Relaxed structures: I41/a CaZnF4(101) on P63/mmc BN(0001)

2 cells of CaZnF4(101) on 12 of BN(0001), with [11-1] along [5-4-10]; the film is strained by +4.3% and −1.7% in the plane and −1.1% along its normal. The learned potential PET-MAD placed the film on the substrate, for up to three pairs of terminations. DFT then relaxed up to 6 Å on each side of the interface, with the rest of the substrate held and the rest of the film rigid, and the same atoms of each slab alone.

The interface (72 B, 16 Ca, 64 F, 72 N and 16 Zn atoms), relaxed in r2SCAN+rVV10:
240
Lattice="-1.2511 6.5011 0 -10.0092 0 0 0 0 50.4" pbc="T T F"
N -8.742 0.723 6.664
N -6.239 0.723 6.664
N -3.737 0.723 6.664
N -1.235 0.723 6.664
B -9.992 1.445 6.664
B -7.49 1.445 6.664
B -4.988 1.445 6.664
B -2.486 1.445 6.664
N -9.993 2.89 6.664
N -7.49 2.89 6.664
N -4.988 2.89 6.664
N -2.486 2.89 6.664
B -8.741 3.612 6.664
B -6.239 3.612 6.664
B -3.737 3.612 6.664
B -1.234 3.612 6.664
N -8.742 5.057 6.664
N -6.239 5.057 6.664
N -3.737 5.057 6.664
N -1.235 5.057 6.664
B -9.992 5.779 6.664
B -7.49 5.779 6.664
B -4.988 5.779 6.664
B -2.486 5.779 6.664
B -8.768 0.713 9.987
B -6.265 0.713 9.987
B -3.763 0.713 9.987
B -1.261 0.713 9.987
N -10.019 1.436 9.987
N -7.517 1.436 9.987
N -5.014 1.436 9.987
N -2.512 1.436 9.987
B -10.019 2.88 9.987
B -7.516 2.88 9.987
B -5.014 2.88 9.987
B -2.512 2.88 9.987
N -8.768 3.603 9.987
N -6.266 3.603 9.987
N -3.763 3.603 9.987
N -1.261 3.603 9.987
B -8.768 5.047 9.987
B -6.265 5.047 9.987
B -3.763 5.047 9.987
B -1.261 5.047 9.987
N -10.019 5.77 9.987
N -7.517 5.77 9.987
N -5.014 5.77 9.987
N -2.512 5.77 9.987
N -8.758 0.722 13.356
N -6.256 0.722 13.356
N -3.753 0.722 13.356
N -1.251 0.722 13.356
B -10.009 1.445 13.356
B -7.507 1.445 13.356
B -5.005 1.445 13.356
B -2.502 1.445 13.356
N -10.009 2.889 13.356
N -7.507 2.889 13.356
N -5.005 2.889 13.356
N -2.502 2.889 13.356
B -8.758 3.612 13.356
B -6.256 3.612 13.356
B -3.753 3.612 13.356
B -1.251 3.612 13.356
N -8.758 5.056 13.356
N -6.256 5.056 13.356
N -3.753 5.056 13.356
N -1.251 5.056 13.356
B -10.009 5.779 13.356
B -7.507 5.779 13.356
B -5.005 5.779 13.356
B -2.502 5.779 13.356
B -8.758 0.722 16.591
B -6.256 0.722 16.591
B -3.753 0.722 16.591
B -1.251 0.722 16.591
N -10.009 1.445 16.591
N -7.507 1.445 16.591
N -5.005 1.445 16.591
N -2.502 1.445 16.591
B -10.009 2.889 16.591
B -7.507 2.889 16.591
B -5.005 2.889 16.591
B -2.502 2.889 16.591
N -8.758 3.612 16.591
N -6.256 3.612 16.591
N -3.753 3.612 16.591
N -1.251 3.612 16.591
B -8.758 5.056 16.591
B -6.256 5.056 16.591
B -3.753 5.056 16.591
B -1.251 5.056 16.591
N -10.009 5.779 16.591
N -7.507 5.779 16.591
N -5.005 5.779 16.591
N -2.502 5.779 16.591
N -8.788 0.664 19.849
N -1.281 0.664 19.842
B -10.039 1.387 19.845
N -10.04 2.831 19.845
N -2.533 2.831 19.848
B -1.282 3.554 19.845
N -1.282 4.999 19.841
B -10.039 5.72 19.849
B -2.534 5.72 19.845
N -6.287 0.664 19.87
N -3.784 0.665 19.863
B -7.538 1.387 19.864
B -5.036 1.386 19.869
B -2.532 1.387 19.85
N -7.538 2.833 19.873
N -5.034 2.831 19.875
B -8.79 3.555 19.858
B -6.286 3.553 19.871
B -3.783 3.554 19.86
N -8.787 5 19.858
N -6.286 4.997 19.871
N -3.785 4.998 19.855
B -7.536 5.721 19.869
B -5.036 5.721 19.865
B -1.302 0.607 23.04
N -10.06 1.325 23.01
N -1.307 3.497 23.042
B -8.812 0.606 23.075
B -3.801 0.603 23.126
N -7.56 1.328 23.142
N -2.553 1.329 23.088
B -10.07 2.77 23.09
B -2.555 2.776 23.102
B -8.812 4.943 23.138
B -3.81 4.941 23.13
B -1.305 4.937 23.071
N -10.063 5.662 23.088
N -7.562 5.661 23.14
N -5.059 5.661 23.12
N -2.557 5.664 23.085
B -6.311 0.603 23.18
N -5.054 1.325 23.214
B -7.574 2.761 23.24
N -8.814 3.494 23.185
N -3.81 3.495 23.16
B -5.045 2.765 23.258
B -6.31 4.958 23.263
N -6.312 3.49 23.421
F -0.739 2.182 25.557
F -6.295 5.389 25.617
Zn -6.369 3.487 25.821
Zn -0.703 0.374 26.118
F -6.527 1.478 26.112
F -2.138 4.839 26.161
F -10.121 6.372 26.326
F -4.544 3.092 26.36
F -8.041 3.341 26.841
Ca -4.558 0.742 26.897
Ca -10.175 4.005 26.864
F -2.417 0.131 26.97
Ca -7.962 1.166 27.966
F -10.216 1.801 27.969
Ca -3.617 4.412 27.972
F -5.782 5.199 28.078
F -3.276 2.131 28.437
F -8.883 5.363 28.392
F -5.815 1.028 28.771
F -1.41 4.229 28.759
Zn -1.675 1.465 29.219
Zn -7.276 4.722 29.199
F -7.605 2.857 29.591
F -3.158 6.089 29.629
F -9.094 0.482 29.942
F -4.734 3.738 29.956
Zn -5.233 1.938 30.397
Zn -10.87 5.184 30.383
F -1.014 2.282 30.814
F -6.645 5.533 30.814
F -3.602 1.212 31.149
F -9.232 4.463 31.149
Ca -8.798 2.2 31.541
Ca -4.419 5.45 31.541
F -6.593 1.374 31.658
F -2.214 4.625 31.658
F -8.95 0.096 32.56
F -4.571 3.346 32.56
Ca -2.365 2.522 32.68
Ca -7.996 5.773 32.68
F -1.926 0.264 33.071
F -7.556 3.514 33.071
F -10.146 2.445 33.404
F -5.767 5.696 33.404
Zn -5.922 2.834 33.853
Zn -1.543 6.085 33.853
F -6.334 0.993 34.299
F -1.955 4.243 34.299
F -3.551 1.905 34.589
F -9.181 5.156 34.589
Zn -3.952 0.061 35.041
Zn -9.582 3.312 35.041
F -9.736 0.458 35.484
F -5.357 3.708 35.484
F -7.944 2.638 35.819
F -3.566 5.889 35.819
Ca -7.511 0.375 36.212
Ca -3.132 3.626 36.212
F -0.927 2.8 36.329
F -6.557 6.051 36.329
F -3.283 1.522 37.231
F -8.913 4.772 37.231
Ca -1.078 0.697 37.351
Ca -6.708 3.948 37.351
F -6.269 1.69 37.742
F -1.89 4.94 37.742
F -8.858 0.62 38.075
F -4.479 3.871 38.075
Zn -4.63 0.98 38.549
Zn -10.26 4.23 38.549
F -0.724 2.398 38.93
F -6.354 5.649 38.93
F -2.301 0.07 39.267
F -7.932 3.32 39.267
Zn -8.109 1.422 39.644
Zn -3.73 4.673 39.644
F -4.032 1.977 40.129
F -9.662 5.228 40.129
F -6.49 0.787 40.4
F -2.111 4.037 40.4
Ca -1.847 1.737 40.913
Ca -7.477 4.988 40.913
F -9.547 1.161 40.958
F -5.169 4.412 40.958
F -7.343 2.762 41.886
F -2.964 6.012 41.886
Ca -5.215 2.159 42.099
Ca -10.845 5.41 42.099
F -0.941 3.06 42.516
F -6.571 6.31 42.516
F -3.263 1.261 42.702
Zn -9.103 2.466 42.711
F -8.893 4.511 42.702
Zn -4.724 5.716 42.711
F -9.124 0.731 43.458
F -4.745 3.981 43.458

The strained slab of I41/a CaZnF4(101) alone (16 Ca, 64 F and 16 Zn atoms), relaxed in r2SCAN+rVV10:
96
Lattice="-1.2511 6.5011 0 -10.0092 0 0 0 0 32" pbc="T T F"
F -0.771 2.046 7.002
F -6.402 5.295 7.002
Zn -0.786 0.311 7.743
Zn -6.416 3.561 7.743
F -6.62 1.524 7.76
F -2.242 4.776 7.76
F -4.57 2.989 7.944
F -10.199 6.239 7.944
Ca -4.67 0.627 8.351
Ca -10.3 3.878 8.35
F -2.549 0.026 8.544
F -8.179 3.277 8.545
Ca -8.042 1.061 9.547
F -0.338 1.633 9.49
Ca -3.663 4.311 9.547
F -5.969 4.885 9.489
F -3.39 2.002 10.047
F -9.02 5.252 10.046
F -5.85 0.811 10.325
F -1.47 4.061 10.325
Zn -1.766 1.387 10.819
Zn -7.396 4.638 10.819
F -7.577 2.736 11.167
F -3.197 5.986 11.167
F -9.149 0.402 11.515
F -4.77 3.652 11.515
Zn -5.219 1.815 11.893
Zn -10.849 5.066 11.893
F -0.987 2.194 12.366
F -6.617 5.444 12.366
F -3.574 1.123 12.7
F -9.204 4.374 12.7
Ca -8.771 2.111 13.093
Ca -4.392 5.362 13.093
F -6.566 1.286 13.21
F -2.187 4.536 13.21
F -8.922 0.007 14.112
F -4.543 3.258 14.112
Ca -2.338 2.433 14.232
Ca -7.968 5.684 14.232
F -1.899 0.175 14.623
F -7.529 3.425 14.623
F -10.118 2.356 14.956
F -5.739 5.607 14.956
Zn -5.894 2.746 15.405
Zn -1.515 5.996 15.405
F -6.307 0.904 15.851
F -1.928 4.154 15.851
F -3.524 1.816 16.141
F -9.154 5.067 16.141
Zn -9.554 3.223 16.593
Zn -5.175 6.473 16.593
F -9.709 0.369 17.036
F -5.33 3.62 17.036
F -7.917 2.549 17.371
F -3.538 5.8 17.371
Ca -7.483 0.286 17.764
Ca -3.104 3.537 17.764
F -0.899 2.712 17.881
F -6.529 5.962 17.881
F -3.256 1.433 18.783
F -8.886 4.684 18.783
Ca -1.05 0.609 18.903
Ca -6.681 3.859 18.903
F -6.241 1.601 19.294
F -1.862 4.851 19.294
F -8.831 0.532 19.627
F -4.452 3.782 19.627
Zn -4.603 0.891 20.101
Zn -10.233 4.142 20.101
F -0.696 2.309 20.482
F -6.326 5.56 20.482
F -7.904 3.232 20.819
F -3.525 6.482 20.819
Zn -8.082 1.333 21.196
Zn -3.702 4.584 21.196
F -4.004 1.888 21.681
F -9.635 5.139 21.681
F -6.463 0.698 21.951
F -2.084 3.948 21.951
F -9.52 1.073 22.51
Ca -1.82 1.649 22.465
F -5.141 4.323 22.51
Ca -7.45 4.899 22.465
F -7.315 2.673 23.438
F -2.936 5.924 23.438
Ca -5.187 2.071 23.651
Ca -10.818 5.321 23.651
F -0.913 2.971 24.068
F -6.544 6.222 24.068
F -3.235 1.172 24.254
Zn -9.075 2.377 24.263
F -8.865 4.423 24.254
Zn -4.696 5.627 24.263
F -9.096 0.642 25.01
F -4.717 3.893 25.01

The interface (72 B, 16 Ca, 64 F, 72 N and 16 Zn atoms), relaxed in r2SCAN+rVV10:
240
Lattice="-1.2511 6.5011 0 -10.0092 0 0 0 0 50.4" pbc="T T F"
N -8.742 0.723 6.629
N -6.239 0.723 6.629
N -3.737 0.723 6.629
N -1.235 0.723 6.629
B -9.992 1.445 6.629
B -7.49 1.445 6.629
B -4.988 1.445 6.629
B -2.486 1.445 6.629
N -9.993 2.89 6.629
N -7.49 2.89 6.629
N -4.988 2.89 6.629
N -2.486 2.89 6.629
B -8.741 3.612 6.629
B -6.239 3.612 6.629
B -3.737 3.612 6.629
B -1.234 3.612 6.629
N -8.742 5.057 6.629
N -6.239 5.057 6.629
N -3.737 5.057 6.629
N -1.235 5.057 6.629
B -9.992 5.779 6.629
B -7.49 5.779 6.629
B -4.988 5.779 6.629
B -2.486 5.779 6.629
B -8.768 0.713 9.952
B -6.265 0.713 9.952
B -3.763 0.713 9.952
B -1.261 0.713 9.952
N -10.019 1.436 9.952
N -7.517 1.436 9.952
N -5.014 1.436 9.952
N -2.512 1.436 9.952
B -10.019 2.88 9.952
B -7.516 2.88 9.952
B -5.014 2.88 9.952
B -2.512 2.88 9.952
N -8.768 3.603 9.952
N -6.266 3.603 9.952
N -3.763 3.603 9.952
N -1.261 3.603 9.952
B -8.768 5.047 9.952
B -6.265 5.047 9.952
B -3.763 5.047 9.952
B -1.261 5.047 9.952
N -10.019 5.77 9.952
N -7.517 5.77 9.952
N -5.014 5.77 9.952
N -2.512 5.77 9.952
N -8.758 0.722 13.321
N -6.256 0.722 13.321
N -3.753 0.722 13.321
N -1.251 0.722 13.321
B -10.009 1.445 13.321
B -7.507 1.445 13.321
B -5.005 1.445 13.321
B -2.502 1.445 13.321
N -10.009 2.889 13.321
N -7.507 2.889 13.321
N -5.005 2.889 13.321
N -2.502 2.889 13.321
B -8.758 3.612 13.321
B -6.256 3.612 13.321
B -3.753 3.612 13.321
B -1.251 3.612 13.321
N -8.758 5.056 13.321
N -6.256 5.056 13.321
N -3.753 5.056 13.321
N -1.251 5.056 13.321
B -10.009 5.779 13.321
B -7.507 5.779 13.321
B -5.005 5.779 13.321
B -2.502 5.779 13.321
B -8.758 0.722 16.556
B -6.256 0.722 16.556
B -3.753 0.722 16.556
B -1.251 0.722 16.556
N -10.009 1.445 16.556
N -7.507 1.445 16.556
N -5.005 1.445 16.556
N -2.502 1.445 16.556
B -10.009 2.889 16.556
B -7.507 2.889 16.556
B -5.005 2.889 16.556
B -2.502 2.889 16.556
N -8.758 3.612 16.556
N -6.256 3.612 16.556
N -3.753 3.612 16.556
N -1.251 3.612 16.556
B -8.758 5.056 16.556
B -6.256 5.056 16.556
B -3.753 5.056 16.556
B -1.251 5.056 16.556
N -10.009 5.779 16.556
N -7.507 5.779 16.556
N -5.005 5.779 16.556
N -2.502 5.779 16.556
N -8.732 0.743 19.883
N -6.231 0.742 19.89
N -3.728 0.743 19.886
N -1.226 0.742 19.878
B -9.984 1.464 19.881
B -7.481 1.466 19.886
B -4.979 1.464 19.887
B -2.477 1.465 19.884
N -9.985 2.909 19.881
N -7.482 2.91 19.884
N -4.98 2.909 19.891
N -2.477 2.91 19.882
B -8.733 3.632 19.884
B -6.231 3.632 19.889
B -3.728 3.632 19.886
B -1.226 3.632 19.88
N -8.733 5.076 19.884
N -6.23 5.077 19.888
N -3.729 5.076 19.885
N -1.226 5.077 19.885
B -9.983 5.8 19.882
B -7.482 5.798 19.888
B -4.979 5.799 19.887
B -2.478 5.799 19.883
N -2.45 1.483 23.108
N -8.707 3.644 23.126
B -8.709 0.76 23.227
B -6.211 0.753 23.247
B -3.688 0.756 23.227
B -1.202 0.762 23.162
N -9.957 1.478 23.168
N -7.456 1.478 23.218
B -9.949 2.92 23.171
B -7.458 2.925 23.191
B -4.954 2.936 23.246
B -2.454 2.919 23.198
N -6.206 3.646 23.208
N -3.701 3.648 23.228
N -1.197 3.647 23.244
B -8.7 5.083 23.217
B -6.203 5.091 23.222
B -3.704 5.094 23.228
B -1.206 5.095 23.194
N -7.454 5.815 23.214
N -4.954 5.815 23.225
N -2.452 5.816 23.193
N -4.951 1.482 23.34
N -9.959 5.809 23.263
F -2.858 1.157 25.826
F -8.446 4.51 25.799
Ca -4.994 1.592 26.218
Ca -10.612 4.848 26.179
F -9.752 0.545 26.341
F -5.356 3.802 26.373
F -7.18 1.781 26.645
F -2.784 4.99 26.621
Zn -1.438 1.045 27.106
Zn -7.066 4.298 27.11
F -0.946 2.963 27.357
F -6.602 6.221 27.392
F -9.626 5.466 28.039
Zn -8.034 0.896 28.105
F -3.968 2.218 28.054
Zn -3.656 4.159 28.097
F -2.201 0.247 28.689
F -7.837 3.521 28.697
F -9.643 1.334 29.078
F -5.257 4.584 29.088
Ca -4.427 0.359 29.497
F -6.628 1.173 29.467
Ca -10.061 3.61 29.489
F -2.247 4.417 29.466
F -4.337 2.351 30.631
Ca -6.465 3.247 30.602
F -9.962 5.606 30.622
Ca -2.086 6.494 30.6
F -1.266 2.268 30.984
F -6.897 5.519 30.984
F -3.056 0.087 31.317
F -8.686 3.337 31.317
Zn -2.901 2.948 31.766
Zn -8.531 6.198 31.766
F -6.867 1.539 32.212
F -2.488 4.79 32.212
F -9.65 0.627 32.502
F -5.271 3.877 32.502
Zn -9.25 2.471 32.954
Zn -4.871 5.721 32.954
F -3.466 2.074 33.397
F -9.096 5.325 33.397
F -0.878 3.144 33.732
F -6.508 6.395 33.732
Ca -5.691 2.156 34.125
Ca -1.312 5.407 34.125
F -7.896 2.982 34.242
F -3.517 6.233 34.242
F -9.918 1.01 35.144
F -5.539 4.261 35.144
Ca -2.115 1.834 35.264
Ca -7.745 5.085 35.264
F -6.933 0.842 35.655
F -2.554 4.093 35.655
F -4.344 1.911 35.988
F -9.974 5.162 35.988
Zn -8.567 1.522 36.436
Zn -4.188 4.772 36.436
F -2.525 0.113 36.882
F -8.155 3.364 36.882
F -0.928 2.451 37.173
F -6.559 5.702 37.173
Zn -4.907 1.045 37.624
Zn -10.537 4.295 37.624
F -9.132 0.648 38.068
F -4.753 3.899 38.068
F -6.545 1.718 38.403
F -2.166 4.969 38.403
Ca -1.343 0.746 38.79
F -3.47 1.644 38.758
Ca -6.973 3.996 38.79
F -9.1 4.895 38.758
Ca -7.769 0.385 39.885
Ca -3.39 3.635 39.885
F -1.21 2.805 39.95
F -6.84 6.056 39.95
F -8.223 2.644 40.24
F -3.844 5.895 40.24
F -9.993 0.501 40.751
F -5.614 3.752 40.751
F -3.907 1.768 41.347
Zn -9.772 3.051 41.293
F -9.537 5.018 41.347
Zn -5.393 6.301 41.293
F -6.893 1.019 42.009
F -2.514 4.27 42.009
Zn -6.269 2.881 42.352
Zn -1.891 6.131 42.352
F -0.624 2.324 42.821
F -6.254 5.574 42.821
F -2.375 0.196 42.964
F -8.005 3.447 42.964
Ca -2.822 2.365 43.15
Ca -8.452 5.615 43.15
F -4.944 2.705 43.713
F -10.574 5.956 43.713

The strained slab of I41/a CaZnF4(101) alone (16 Ca, 64 F and 16 Zn atoms), relaxed in r2SCAN+rVV10:
96
Lattice="-1.2511 6.5011 0 -10.0092 0 0 0 0 32" pbc="T T F"
F -2.82 1.287 6.98
F -8.45 4.537 6.981
Ca -4.943 1.628 7.544
Ca -10.573 4.879 7.544
F -9.77 0.546 7.725
F -5.391 3.796 7.725
F -7.141 1.666 7.87
F -2.762 4.916 7.869
Zn -1.495 1.114 8.341
Zn -7.126 4.364 8.341
F -0.868 2.972 8.684
F -6.499 6.223 8.684
F -3.856 2.226 9.345
F -9.486 5.476 9.345
Zn -7.997 0.941 9.402
Zn -3.618 4.192 9.402
F -2.145 0.241 9.942
F -7.775 3.491 9.942
F -9.548 1.348 10.452
F -5.169 4.599 10.452
F -6.549 1.189 10.743
F -2.17 4.44 10.743
Ca -4.371 0.357 10.808
Ca -10.001 3.608 10.808
F -4.288 2.349 11.935
Ca -6.416 3.248 11.902
F -9.918 5.6 11.935
Ca -2.037 6.499 11.902
F -1.219 2.272 12.291
F -6.849 5.522 12.291
F -3.009 0.091 12.624
F -8.639 3.341 12.624
Zn -2.854 2.952 13.073
Zn -8.484 6.202 13.073
F -6.82 1.543 13.519
F -2.441 4.794 13.519
F -9.603 0.63 13.809
F -5.224 3.881 13.809
Zn -9.202 2.475 14.261
Zn -4.823 5.725 14.261
F -3.418 2.078 14.704
F -9.048 5.328 14.704
F -0.831 3.148 15.039
F -6.461 6.398 15.039
Ca -5.643 2.16 15.432
Ca -1.264 5.411 15.432
F -7.848 2.986 15.549
F -3.469 6.236 15.549
F -9.871 1.014 16.451
F -5.492 4.264 16.451
Ca -2.067 1.838 16.571
Ca -7.697 5.089 16.571
F -6.886 0.846 16.962
F -2.507 4.096 16.962
F -4.296 1.915 17.295
F -9.926 5.166 17.295
Zn -8.52 1.526 17.743
Zn -4.141 4.776 17.743
F -2.477 0.117 18.19
F -8.108 3.368 18.19
F -0.881 2.455 18.48
F -6.511 5.706 18.48
Zn -4.86 1.049 18.931
Zn -10.49 4.299 18.931
F -9.085 0.652 19.375
F -4.706 3.902 19.375
F -6.497 1.722 19.71
F -2.118 4.973 19.71
Ca -1.296 0.749 20.098
F -3.423 1.648 20.065
Ca -6.926 4 20.098
F -9.053 4.899 20.065
Ca -7.722 0.389 21.192
Ca -3.343 3.639 21.192
F -1.162 2.809 21.258
F -6.793 6.06 21.258
F -8.176 2.648 21.547
F -3.796 5.899 21.547
F -9.946 0.505 22.058
F -5.567 3.756 22.058
Zn -9.725 3.054 22.601
Zn -5.346 6.305 22.601
F -3.86 1.771 22.654
F -9.49 5.022 22.654
F -6.845 1.023 23.316
F -2.466 4.274 23.316
Zn -6.222 2.884 23.659
Zn -1.843 6.135 23.659
F -0.577 2.328 24.128
F -6.207 5.578 24.128
F -2.328 0.2 24.271
F -7.958 3.45 24.271
Ca -2.774 2.369 24.457
Ca -8.404 5.619 24.457
F -4.897 2.709 25.02
F -10.527 5.96 25.02
